Relaxed structures from a DFT study of the fcc Cu(111) / MnP-type PtSi(010) junction

They can include metastable forms and reference structures, such as a clean host or a free molecule. Learned potentials proposed many of the starting structures, and made any amorphous part.

The stack (Cu119Pt56Si56), relaxed in r2SCAN under constraints:
231
Lattice="11.1272 0 0 -5.4186 11.9796 0 0 0 35" pbc="T T F"
Cu 9.542 0.124 6.5
Cu 5.144 0.623 6.5
Cu 0.745 1.123 6.5
Cu 7.474 1.622 6.5
Cu 3.075 2.121 6.5
Cu 9.804 2.62 6.5
Cu 5.406 3.119 6.5
Cu 1.007 3.618 6.5
Cu 7.736 4.118 6.5
Cu 3.337 4.617 6.5
Cu -1.061 5.116 6.5
Cu 5.668 5.615 6.5
Cu 1.269 6.114 6.5
Cu 7.998 6.613 6.5
Cu 3.6 7.112 6.5
Cu -0.799 7.612 6.5
Cu 5.93 8.111 6.5
Cu 1.531 8.61 6.5
Cu -2.867 9.109 6.5
Cu 3.862 9.608 6.5
Cu -0.537 10.107 6.5
Cu 6.192 10.607 6.5
Cu 1.793 11.106 6.5
Cu -2.605 11.605 6.5
Cu 8.1 0.299 8.562
Cu 3.701 0.798 8.562
Cu 10.43 1.297 8.562
Cu 6.032 1.797 8.562
Cu 1.633 2.296 8.562
Cu 8.362 2.795 8.562
Cu 3.963 3.294 8.562
Cu -0.435 3.793 8.562
Cu 6.294 4.292 8.562
Cu 1.895 4.791 8.562
Cu 8.624 5.291 8.562
Cu 4.225 5.79 8.562
Cu -0.173 6.289 8.562
Cu 6.556 6.788 8.562
Cu 2.157 7.287 8.562
Cu -2.241 7.786 8.562
Cu 4.487 8.286 8.562
Cu 0.089 8.785 8.562
Cu 6.818 9.284 8.562
Cu 2.419 9.783 8.562
Cu -1.979 10.282 8.562
Cu 4.749 10.781 8.562
Cu 0.351 11.28 8.562
Cu -4.048 11.78 8.562
Cu 6.65 0.47 10.648
Cu 2.242 0.97 10.634
Cu 8.97 1.466 10.643
Cu 4.573 1.962 10.643
Cu 0.175 2.463 10.626
Cu 6.896 2.95 10.623
Cu 2.512 3.463 10.629
Cu 9.237 3.953 10.603
Cu 4.839 4.456 10.622
Cu 0.455 4.955 10.601
Cu 7.163 5.452 10.589
Cu 2.795 5.969 10.614
Cu -1.616 6.451 10.573
Cu 5.106 6.969 10.623
Cu 0.726 7.468 10.59
Cu 7.436 7.962 10.587
Cu 3.056 8.46 10.626
Cu -1.356 8.961 10.601
Cu 5.375 9.465 10.609
Cu 0.985 9.96 10.619
Cu -3.434 10.464 10.606
Cu 3.306 10.964 10.63
Cu -1.093 11.454 10.621
Cu 5.619 11.961 10.637
Cu 7.786 4.138 12.629
Cu -0.987 5.11 12.624
Cu 1.336 6.139 12.625
Cu 8.059 6.624 12.587
Cu -0.729 7.603 12.602
Cu -2.814 9.141 12.632
Cu 5.191 0.639 12.721
Cu 0.774 1.171 12.724
Cu 7.504 1.641 12.743
Cu 3.099 2.131 12.71
Cu 9.861 2.653 12.706
Cu 5.453 3.128 12.711
Cu 1.032 3.614 12.688
Cu 3.389 4.651 12.688
Cu 5.703 5.64 12.654
Cu 3.669 7.124 12.733
Cu 6.017 8.157 12.667
Cu 1.617 8.603 12.665
Cu 3.956 9.639 12.677
Cu -0.447 10.1 12.662
Cu 6.248 10.641 12.68
Cu 1.894 11.131 12.709
Cu -2.529 11.616 12.677
Cu 9.581 0.187 12.75
Cu 1.849 4.804 14.609
Cu -2.396 5.328 14.615
Cu -0.147 6.245 14.644
Cu 6.646 6.823 14.647
Cu -2.189 7.763 14.583
Cu 8.397 2.881 14.686
Cu 3.969 3.333 14.702
Cu 6.4 4.324 14.679
Cu 4.621 8.272 14.735
Cu 0.158 8.685 14.693
Cu 2.481 9.713 14.678
Cu -1.852 10.27 14.686
Cu 4.756 10.898 14.744
Cu 0.431 11.255 14.699
Cu -3.962 11.84 14.666
Cu 3.709 0.807 14.828
Cu -4.212 9.322 14.797
Cu -0.623 1.435 14.913
Cu 5.998 1.822 14.915
Cu 1.657 2.373 14.904
Cu 4.334 5.763 14.914
Cu 2.247 7.218 14.881
Cu 8.13 0.429 14.995
Si 0.438 0.096 16.703
Si 9.076 2.16 16.747
Pt -0.215 3.906 16.671
Si 0.848 6.172 16.699
Si 3.394 8.287 16.725
Si -2.022 8.366 16.742
Si 6.259 0.268 16.762
Si 3.466 2.193 16.76
Si 6.279 6.047 16.757
Pt 5.319 3.803 16.987
Pt 8.113 4.427 16.95
Pt 2.582 4.491 17.003
Pt 5.292 9.776 16.976
Pt -0.197 9.963 16.963
Pt -3.067 10.61 16.965
Pt 2.573 10.579 17.058
Si -1.247 5.197 18.413
Pt -0.363 1.526 18.501
Si 1.372 3.204 18.534
Pt -3.053 6.864 18.522
Pt -0.286 7.503 18.509
Si -4.05 9.136 18.54
Pt 2.38 0.938 18.638
Pt 5.189 1.495 18.601
Si 7.008 3.167 18.629
Si 4.276 5.219 18.592
Pt 2.495 6.901 18.572
Pt 5.289 7.455 18.587
Si 1.475 9.178 18.595
Si -1.296 11.235 18.59
Si 4.329 11.209 18.608
Pt 7.993 0.923 18.655
Pt -0.36 3.879 20.303
Si 0.659 6.196 20.337
Si -2.078 8.176 20.336
Si 0.602 0.203 20.354
Si 6.15 0.18 20.389
Si 3.392 2.235 20.39
Si 8.995 2.238 20.403
Pt 5.196 3.853 20.406
Pt 7.996 4.538 20.428
Pt 2.418 4.551 20.398
Si 6.257 6.18 20.375
Si 3.495 8.2 20.375
Pt -0.31 9.838 20.384
Pt 5.276 9.851 20.399
Pt -3.076 10.504 20.386
Pt 2.49 10.517 20.43
Pt 2.434 0.877 22.193
Pt 8 0.879 22.202
Pt -0.338 1.55 22.156
Pt 5.222 1.533 22.191
Si 1.433 3.205 22.18
Si 7.002 3.194 22.194
Si -1.3 5.2 22.161
Si 4.247 5.21 22.186
Pt -3.049 6.87 22.171
Pt 2.506 6.872 22.188
Pt -0.27 7.518 22.168
Pt 5.3 7.527 22.177
Si -4.046 9.18 22.19
Si 1.503 9.177 22.195
Si -1.249 11.19 22.185
Si 4.328 11.198 22.189
Si 0.609 0.202 23.987
Si 6.173 0.202 23.987
Si 3.423 2.209 23.987
Si 8.986 2.209 23.987
Pt -0.365 3.861 23.987
Pt 5.198 3.861 23.987
Pt 2.422 4.537 23.987
Pt 7.986 4.537 23.987
Si 0.681 6.192 23.987
Si 6.245 6.192 23.987
Si -2.068 8.199 23.987
Si 3.495 8.199 23.987
Pt -0.293 9.85 23.987
Pt 5.271 9.85 23.987
Pt -3.069 10.527 23.987
Pt 2.495 10.527 23.987
Pt 2.448 0.87 25.794
Pt 8.012 0.87 25.794
Pt -0.328 1.546 25.794
Pt 5.236 1.546 25.794
Si 1.448 3.198 25.794
Si 7.011 3.198 25.794
Si -1.302 5.205 25.794
Si 4.262 5.205 25.794
Pt -3.043 6.86 25.794
Pt 2.521 6.86 25.794
Pt -0.255 7.536 25.794
Pt 5.308 7.536 25.794
Si -4.043 9.188 25.794
Si 1.52 9.188 25.794
Si -1.229 11.195 25.794
Si 4.334 11.195 25.794
Si 0.609 0.202 27.601
Si 6.173 0.202 27.601
Si 3.423 2.209 27.601
Si 8.986 2.209 27.601
Pt -0.365 3.861 27.601
Pt 5.198 3.861 27.601
Pt 2.422 4.537 27.601
Pt 7.986 4.537 27.601
Si 0.681 6.192 27.601
Si 6.245 6.192 27.601
Si -2.068 8.199 27.601
Si 3.495 8.199 27.601
Pt -0.293 9.85 27.601
Pt 5.271 9.85 27.601
Pt -3.069 10.527 27.601
Pt 2.495 10.527 27.601

The stack (Cu120Pt57Si57), relaxed in r2SCAN under constraints:
234
Lattice="11.1272 0 0 -5.4186 11.9796 0 0 0 35" pbc="T T F"
Cu 9.542 0.124 6.5
Cu 5.144 0.623 6.5
Cu 0.745 1.123 6.5
Cu 7.474 1.622 6.5
Cu 3.075 2.121 6.5
Cu 9.804 2.62 6.5
Cu 5.406 3.119 6.5
Cu 1.007 3.618 6.5
Cu 7.736 4.118 6.5
Cu 3.337 4.617 6.5
Cu -1.061 5.116 6.5
Cu 5.668 5.615 6.5
Cu 1.269 6.114 6.5
Cu 7.998 6.613 6.5
Cu 3.6 7.112 6.5
Cu -0.799 7.612 6.5
Cu 5.93 8.111 6.5
Cu 1.531 8.61 6.5
Cu -2.867 9.109 6.5
Cu 3.862 9.608 6.5
Cu -0.537 10.107 6.5
Cu 6.192 10.607 6.5
Cu 1.793 11.106 6.5
Cu -2.605 11.605 6.5
Cu 8.1 0.299 8.562
Cu 3.701 0.798 8.562
Cu 10.43 1.297 8.562
Cu 6.032 1.797 8.562
Cu 1.633 2.296 8.562
Cu 8.362 2.795 8.562
Cu 3.963 3.294 8.562
Cu -0.435 3.793 8.562
Cu 6.294 4.292 8.562
Cu 1.895 4.791 8.562
Cu 8.624 5.291 8.562
Cu 4.225 5.79 8.562
Cu -0.173 6.289 8.562
Cu 6.556 6.788 8.562
Cu 2.157 7.287 8.562
Cu -2.241 7.786 8.562
Cu 4.487 8.286 8.562
Cu 0.089 8.785 8.562
Cu 6.818 9.284 8.562
Cu 2.419 9.783 8.562
Cu -1.979 10.282 8.562
Cu 4.749 10.781 8.562
Cu 0.351 11.28 8.562
Cu -4.048 11.78 8.562
Cu 6.646 0.441 10.603
Cu 2.269 0.974 10.63
Cu 8.987 1.456 10.583
Cu 4.589 1.959 10.616
Cu 0.21 2.471 10.588
Cu 6.911 2.963 10.578
Cu 2.543 3.469 10.622
Cu 9.251 3.973 10.576
Cu 4.856 4.476 10.605
Cu 0.471 4.967 10.604
Cu 7.161 5.482 10.586
Cu 2.801 5.973 10.635
Cu -1.619 6.467 10.591
Cu 0.719 7.464 10.628
Cu 7.417 7.978 10.616
Cu -1.367 8.955 10.622
Cu 5.364 9.461 10.644
Cu -3.44 10.469 10.619
Cu 3.299 10.941 10.633
Cu -1.105 11.43 10.626
Cu 5.629 11.957 10.618
Cu 5.1 6.981 10.668
Cu 3.039 8.452 10.664
Cu 0.968 9.941 10.654
Cu 7.511 1.611 12.585
Cu 9.892 2.64 12.572
Cu 5.477 3.153 12.64
Cu 7.777 4.169 12.576
Cu -0.972 5.132 12.618
Cu 8.049 6.652 12.614
Cu 9.58 0.163 12.682
Cu 5.172 0.591 12.658
Cu 0.817 1.163 12.667
Cu 3.166 2.123 12.716
Cu 1.11 3.621 12.655
Cu 3.44 4.645 12.686
Cu 5.724 5.645 12.702
Cu 1.367 6.143 12.676
Cu -0.728 7.63 12.658
Cu -2.844 9.172 12.665
Cu 3.923 9.605 12.73
Cu -0.48 10.081 12.732
Cu 6.241 10.646 12.697
Cu 1.868 11.114 12.726
Cu -2.546 11.636 12.713
Cu 3.667 7.14 12.82
Cu 5.988 8.173 12.778
Cu 1.591 8.614 12.77
Cu 8.428 2.823 14.459
Cu 6.002 1.758 14.579
Cu -0.347 3.783 14.649
Cu 8.703 5.295 14.615
Cu -2.234 7.879 14.607
Cu -0.607 1.339 14.702
Cu 4.042 3.305 14.727
Cu 1.95 4.806 14.656
Cu -0.092 6.3 14.673
Cu 6.66 6.804 14.718
Cu 4.777 10.843 14.68
Cu 0.424 11.248 14.745
Cu -4.003 11.862 14.703
Cu 8.131 0.396 14.846
Cu 1.754 2.313 14.828
Cu 6.384 4.273 14.753
Cu 2.501 9.818 14.808
Cu -1.929 10.342 14.761
Cu 4.278 5.79 14.881
Cu 0.159 8.771 14.917
Cu 6.869 9.378 14.95
Cu 3.755 0.813 14.998
Cu 2.256 7.329 14.994
Cu 4.632 8.273 15.042
Si -1.694 6.63 16.445
Si 9.546 2.487 16.48
Si 5.797 0.62 16.747
Pt 7.189 2.547 16.672
Si 0.195 0.589 16.798
Si 5.643 6.647 16.78
Si 0.758 6.922 16.805
Si -2.385 8.888 16.782
Si 3.061 2.743 16.85
Si 3.139 8.737 16.887
Pt 4.919 4.332 17.113
Pt 7.595 5.278 17.088
Pt -0.521 10.367 17.087
Pt -3.37 11.042 17.116
Pt -0.608 4.535 17.162
Pt 2.214 5.044 17.183
Pt 4.986 10.324 17.156
Pt 2.23 11.036 17.177
Pt 2.06 1.43 18.726
Pt 4.835 1.959 18.693
Pt 4.923 7.948 18.696
Pt -0.661 7.984 18.657
Si -1.607 11.697 18.741
Pt -0.692 2.017 18.758
Si 1.093 3.711 18.776
Si 6.672 3.679 18.803
Si 3.907 5.702 18.804
Pt 2.156 7.436 18.841
Si 1.129 9.705 18.804
Si 6.725 9.668 18.763
Si 3.959 11.727 18.767
Si -1.723 5.703 18.92
Pt 7.679 7.437 18.917
Pt 7.616 1.328 19.082
Si 3.08 2.69 20.543
Si 0.329 6.71 20.525
Si 5.892 6.684 20.548
Pt 4.937 10.346 20.549
Si 0.268 0.7 20.555
Si 5.787 0.678 20.56
Si 8.677 2.722 20.619
Pt 4.86 4.33 20.571
Pt 2.084 5.038 20.628
Pt 7.655 5.038 20.636
Si -2.413 8.714 20.613
Si 3.154 8.708 20.629
Pt -0.649 10.345 20.578
Pt -3.411 11.031 20.606
Pt -0.681 4.349 20.655
Pt 2.149 10.981 20.701
Pt 2.1 1.378 22.385
Pt 7.669 1.374 22.435
Pt -0.672 2.021 22.395
Pt 4.886 2.017 22.382
Si 1.114 3.682 22.407
Si 6.656 3.677 22.411
Si -1.649 5.707 22.425
Si 3.922 5.684 22.39
Pt 2.171 7.348 22.432
Pt 7.729 7.366 22.433
Pt -0.611 8.013 22.367
Pt 4.961 8.013 22.362
Si 1.162 9.65 22.431
Si 6.728 9.682 22.396
Si -1.582 11.684 22.398
Si 4.003 11.678 22.39
Si 0.273 0.689 24.206
Si 5.837 0.689 24.206
Si 3.087 2.696 24.206
Si 8.65 2.696 24.206
Pt -0.701 4.348 24.206
Pt 4.863 4.348 24.206
Pt 2.087 5.024 24.206
Pt 7.65 5.024 24.206
Si 0.346 6.679 24.206
Si 5.909 6.679 24.206
Si -2.404 8.686 24.206
Si 3.159 8.686 24.206
Pt -0.628 10.338 24.206
Pt 4.935 10.338 24.206
Pt -3.404 11.014 24.206
Pt 2.159 11.014 24.206
Pt 2.112 1.358 26.013
Pt 7.676 1.358 26.013
Pt -0.664 2.034 26.013
Pt 4.9 2.034 26.013
Si 1.112 3.685 26.013
Si 6.676 3.685 26.013
Si -1.638 5.693 26.013
Si 3.926 5.693 26.013
Pt 2.185 7.347 26.013
Pt 7.748 7.347 26.013
Pt -0.591 8.024 26.013
Pt 4.972 8.024 26.013
Si 1.185 9.675 26.013
Si 6.748 9.675 26.013
Si -1.565 11.682 26.013
Si 3.998 11.682 26.013
Si 0.273 0.689 27.82
Si 5.837 0.689 27.82
Si 3.087 2.696 27.82
Si 8.65 2.696 27.82
Pt -0.701 4.348 27.82
Pt 4.863 4.348 27.82
Pt 2.087 5.024 27.82
Pt 7.65 5.024 27.82
Si 0.346 6.679 27.82
Si 5.909 6.679 27.82
Si -2.404 8.686 27.82
Si 3.159 8.686 27.82
Pt -0.628 10.338 27.82
Pt 4.935 10.338 27.82
Pt -3.404 11.014 27.82
Pt 2.159 11.014 27.82

The stack (Cu118Pt56Si56), relaxed in r2SCAN under constraints:
230
Lattice="11.1272 0 0 -5.4186 11.9796 0 0 0 35" pbc="T T F"
Cu 9.542 0.124 6.5
Cu 5.144 0.623 6.5
Cu 0.745 1.123 6.5
Cu 7.474 1.622 6.5
Cu 3.075 2.121 6.5
Cu 9.804 2.62 6.5
Cu 5.406 3.119 6.5
Cu 1.007 3.618 6.5
Cu 7.736 4.118 6.5
Cu 3.337 4.617 6.5
Cu -1.061 5.116 6.5
Cu 5.668 5.615 6.5
Cu 1.269 6.114 6.5
Cu 7.998 6.613 6.5
Cu 3.6 7.112 6.5
Cu -0.799 7.612 6.5
Cu 5.93 8.111 6.5
Cu 1.531 8.61 6.5
Cu -2.867 9.109 6.5
Cu 3.862 9.608 6.5
Cu -0.537 10.107 6.5
Cu 6.192 10.607 6.5
Cu 1.793 11.106 6.5
Cu -2.605 11.605 6.5
Cu 8.1 0.299 8.562
Cu 3.701 0.798 8.562
Cu 10.43 1.297 8.562
Cu 6.032 1.797 8.562
Cu 1.633 2.296 8.562
Cu 8.362 2.795 8.562
Cu 3.963 3.294 8.562
Cu -0.435 3.793 8.562
Cu 6.294 4.292 8.562
Cu 1.895 4.791 8.562
Cu 8.624 5.291 8.562
Cu 4.225 5.79 8.562
Cu -0.173 6.289 8.562
Cu 6.556 6.788 8.562
Cu 2.157 7.287 8.562
Cu -2.241 7.786 8.562
Cu 4.487 8.286 8.562
Cu 0.089 8.785 8.562
Cu 6.818 9.284 8.562
Cu 2.419 9.783 8.562
Cu -1.979 10.282 8.562
Cu 4.749 10.781 8.562
Cu 0.351 11.28 8.562
Cu -4.048 11.78 8.562
Cu 6.643 0.494 10.595
Cu 2.258 0.967 10.617
Cu 8.983 1.449 10.618
Cu 4.576 1.962 10.63
Cu 0.18 2.483 10.594
Cu 6.925 2.951 10.597
Cu 2.508 3.457 10.623
Cu 9.247 3.973 10.61
Cu 4.848 4.449 10.598
Cu 7.172 5.474 10.603
Cu 2.766 5.955 10.628
Cu -1.613 6.455 10.645
Cu 5.092 6.959 10.612
Cu 7.442 7.959 10.614
Cu 3.015 8.452 10.62
Cu -1.363 8.944 10.624
Cu 5.38 9.445 10.612
Cu 0.97 9.941 10.597
Cu -3.416 10.457 10.626
Cu 3.311 10.948 10.59
Cu -1.089 11.46 10.608
Cu 5.626 11.931 10.594
Cu 0.435 4.97 10.654
Cu 0.707 7.471 10.654
Cu 1.831 11.152 12.549
Cu 0.728 1.143 12.577
Cu 9.828 2.627 12.63
Cu 7.751 4.128 12.609
Cu 5.699 5.623 12.644
Cu 3.924 9.609 12.623
Cu -0.473 10.139 12.628
Cu 9.617 0.095 12.715
Cu 5.265 0.642 12.723
Cu 7.594 1.632 12.735
Cu 3.167 2.123 12.723
Cu 5.52 3.072 12.655
Cu 1.088 3.646 12.719
Cu 3.429 4.596 12.651
Cu 1.3 6.157 12.706
Cu 8.064 6.651 12.693
Cu 3.636 7.158 12.682
Cu -0.727 7.613 12.743
Cu 6 8.104 12.675
Cu -2.802 9.121 12.694
Cu 6.283 10.624 12.689
Cu -2.482 11.655 12.695
Cu -1.067 5.108 12.798
Cu 1.59 8.699 12.842
Cu 1.878 1.041 14.602
Cu 0.026 2.517 14.637
Cu 4.977 4.275 14.64
Cu 7.182 5.447 14.603
Cu 2.842 5.872 14.628
Cu 3.004 10.781 14.552
Cu 8.772 3.563 14.721
Cu -1.269 9.074 14.651
Cu 5.322 9.398 14.654
Cu -3.313 10.524 14.676
Cu 0.479 11.162 14.684
Cu 2.588 3.374 14.792
Cu 0.368 5.016 14.779
Cu 5.1 6.864 14.781
Cu 4.156 0.884 14.925
Cu 8.994 1.182 14.921
Cu 6.505 1.796 14.939
Cu 0.786 7.468 14.918
Cu 7.412 7.973 14.876
Cu 3.072 8.366 14.943
Cu 5.554 11.78 14.916
Cu -1.62 6.57 14.96
Si 7.5 0.131 16.477
Si 4.8 2.379 16.572
Si 2.06 0.135 16.668
Si -0.886 2.312 16.72
Pt 6.686 3.939 16.72
Si 1.897 6.098 16.685
Si 7.706 6.276 16.673
Si -0.65 8.178 16.693
Si 4.907 8.257 16.711
Pt 1.215 9.771 16.73
Pt -1.535 10.524 16.809
Pt 1.026 3.789 16.93
Pt -1.678 4.635 16.949
Pt 3.808 4.62 16.902
Pt -4.364 9.844 16.918
Pt 3.971 10.576 16.885
Pt 6.59 1.513 18.371
Si 5.639 5.235 18.428
Si 0.189 11.205 18.385
Pt 3.83 0.916 18.455
Pt 1.03 1.476 18.513
Si 2.82 3.164 18.485
Si 8.324 3.22 18.473
Si 0.064 5.243 18.543
Pt 1.111 7.516 18.497
Pt 6.661 7.505 18.504
Si -2.642 9.216 18.493
Si 2.892 9.196 18.48
Si 5.691 11.238 18.502
Pt 9.349 0.942 18.554
Pt 3.872 6.93 18.554
Pt -1.68 6.954 18.574
Si 7.534 0.232 20.233
Si 2.005 0.204 20.292
Si -0.766 2.238 20.309
Si 4.814 2.208 20.257
Pt 1.027 3.872 20.323
Pt 6.576 3.867 20.255
Pt 3.815 4.531 20.309
Pt -1.76 4.558 20.331
Si 2.073 6.198 20.3
Si 7.605 6.191 20.298
Si 4.867 8.236 20.312
Si -0.677 8.25 20.33
Pt 1.104 9.887 20.26
Pt 6.659 9.861 20.302
Pt -1.666 10.551 20.322
Pt 3.879 10.556 20.326
Pt 3.832 0.897 22.093
Pt 9.39 0.9 22.117
Pt 1.057 1.553 22.095
Pt 6.613 1.552 22.064
Si 2.84 3.207 22.105
Si 8.382 3.21 22.105
Si 0.076 5.226 22.107
Si 5.639 5.211 22.088
Pt -1.666 6.89 22.119
Pt 3.9 6.881 22.105
Pt 6.687 7.541 22.1
Pt 1.125 7.557 22.091
Si -2.668 9.208 22.102
Si 2.899 9.209 22.104
Si 0.163 11.216 22.089
Si 5.716 11.214 22.098
Si 1.999 0.22 23.904
Si 7.562 0.22 23.904
Si -0.751 2.227 23.904
Si 4.812 2.227 23.904
Pt 1.025 3.879 23.904
Pt 6.588 3.879 23.904
Pt -1.751 4.555 23.904
Pt 3.812 4.555 23.904
Si 2.071 6.21 23.904
Si 7.635 6.21 23.904
Si -0.679 8.217 23.904
Si 4.885 8.217 23.904
Pt 1.097 9.869 23.904
Pt 6.661 9.869 23.904
Pt -1.679 10.545 23.904
Pt 3.885 10.545 23.904
Pt 3.838 0.888 25.711
Pt 9.401 0.888 25.711
Pt 1.062 1.564 25.711
Pt 6.625 1.564 25.711
Si 2.838 3.216 25.711
Si 8.401 3.216 25.711
Si 0.088 5.223 25.711
Si 5.651 5.223 25.711
Pt -1.653 6.878 25.711
Pt 3.91 6.878 25.711
Pt 1.134 7.554 25.711
Pt 6.698 7.554 25.711
Si -2.653 9.206 25.711
Si 2.91 9.206 25.711
Si 0.16 11.213 25.711
Si 5.724 11.213 25.711
Si 1.999 0.22 27.518
Si 7.562 0.22 27.518
Si -0.751 2.227 27.518
Si 4.812 2.227 27.518
Pt 1.025 3.879 27.518
Pt 6.588 3.879 27.518
Pt -1.751 4.555 27.518
Pt 3.812 4.555 27.518
Si 2.071 6.21 27.518
Si 7.635 6.21 27.518
Si -0.679 8.217 27.518
Si 4.885 8.217 27.518
Pt 1.097 9.869 27.518
Pt 6.661 9.869 27.518
Pt -1.679 10.545 27.518
Pt 3.885 10.545 27.518

One of the parted halves (Cu120), relaxed in r2SCAN with the first 48 atoms held:
120
Lattice="11.1272 0 0 -5.4186 11.9796 0 0 0 35" pbc="T T F"
Cu 9.542 0.124 6.5
Cu 5.144 0.623 6.5
Cu 0.745 1.123 6.5
Cu 7.474 1.622 6.5
Cu 3.075 2.121 6.5
Cu 9.804 2.62 6.5
Cu 5.406 3.119 6.5
Cu 1.007 3.618 6.5
Cu 7.736 4.118 6.5
Cu 3.337 4.617 6.5
Cu -1.061 5.116 6.5
Cu 5.668 5.615 6.5
Cu 1.269 6.114 6.5
Cu 7.998 6.613 6.5
Cu 3.6 7.112 6.5
Cu -0.799 7.612 6.5
Cu 5.93 8.111 6.5
Cu 1.531 8.61 6.5
Cu -2.867 9.109 6.5
Cu 3.862 9.608 6.5
Cu -0.537 10.107 6.5
Cu 6.192 10.607 6.5
Cu 1.793 11.106 6.5
Cu -2.605 11.605 6.5
Cu 8.1 0.299 8.562
Cu 3.701 0.798 8.562
Cu 10.43 1.297 8.562
Cu 6.032 1.797 8.562
Cu 1.633 2.296 8.562
Cu 8.362 2.795 8.562
Cu 3.963 3.294 8.562
Cu -0.435 3.793 8.562
Cu 6.294 4.292 8.562
Cu 1.895 4.791 8.562
Cu 8.624 5.291 8.562
Cu 4.225 5.79 8.562
Cu -0.173 6.289 8.562
Cu 6.556 6.788 8.562
Cu 2.157 7.287 8.562
Cu -2.241 7.786 8.562
Cu 4.487 8.286 8.562
Cu 0.089 8.785 8.562
Cu 6.818 9.284 8.562
Cu 2.419 9.783 8.562
Cu -1.979 10.282 8.562
Cu 4.749 10.781 8.562
Cu 0.351 11.28 8.562
Cu -4.048 11.78 8.562
Cu 6.653 0.472 10.616
Cu 2.255 0.971 10.616
Cu 8.983 1.471 10.616
Cu 4.585 1.97 10.616
Cu 0.187 2.468 10.616
Cu 6.915 2.967 10.616
Cu 2.517 3.468 10.616
Cu 9.245 3.966 10.617
Cu 4.848 4.465 10.616
Cu 0.448 4.964 10.616
Cu 7.177 5.464 10.616
Cu 2.779 5.963 10.616
Cu -1.62 6.462 10.615
Cu 5.109 6.961 10.615
Cu 0.71 7.461 10.616
Cu 7.439 7.959 10.616
Cu 3.041 8.459 10.615
Cu -1.358 8.958 10.616
Cu 5.371 9.457 10.616
Cu 0.973 9.956 10.616
Cu -3.427 10.456 10.616
Cu 3.303 10.954 10.616
Cu -1.095 11.453 10.616
Cu 5.632 11.952 10.616
Cu 9.605 0.146 12.671
Cu 5.207 0.645 12.67
Cu 0.808 1.144 12.67
Cu 7.536 1.644 12.67
Cu 3.138 2.142 12.671
Cu 9.867 2.642 12.67
Cu 5.468 3.141 12.67
Cu 1.07 3.64 12.671
Cu 7.798 4.139 12.67
Cu 3.4 4.638 12.671
Cu -0.998 5.137 12.671
Cu 5.731 5.636 12.671
Cu 1.332 6.136 12.671
Cu 8.061 6.634 12.671
Cu 3.662 7.133 12.67
Cu -0.736 7.632 12.67
Cu 5.993 8.132 12.67
Cu 1.595 8.631 12.671
Cu -2.804 9.13 12.671
Cu 3.925 9.629 12.671
Cu -0.474 10.129 12.671
Cu 6.254 10.628 12.671
Cu 1.856 11.127 12.671
Cu -2.542 11.626 12.671
Cu 8.163 0.323 14.71
Cu 3.765 0.823 14.71
Cu 10.494 1.322 14.71
Cu 6.096 1.821 14.71
Cu 1.698 2.32 14.71
Cu 8.426 2.819 14.71
Cu 4.028 3.319 14.71
Cu -0.371 3.818 14.71
Cu 6.358 4.316 14.71
Cu 1.959 4.816 14.71
Cu 8.688 5.315 14.71
Cu 4.29 5.814 14.71
Cu -0.109 6.313 14.71
Cu 6.619 6.813 14.71
Cu 2.222 7.312 14.71
Cu -2.177 7.811 14.709
Cu 4.551 8.31 14.709
Cu 0.153 8.809 14.709
Cu 6.881 9.308 14.71
Cu 2.483 9.808 14.709
Cu -1.915 10.306 14.71
Cu 4.814 10.806 14.71
Cu 0.415 11.305 14.71
Cu -3.983 11.804 14.71
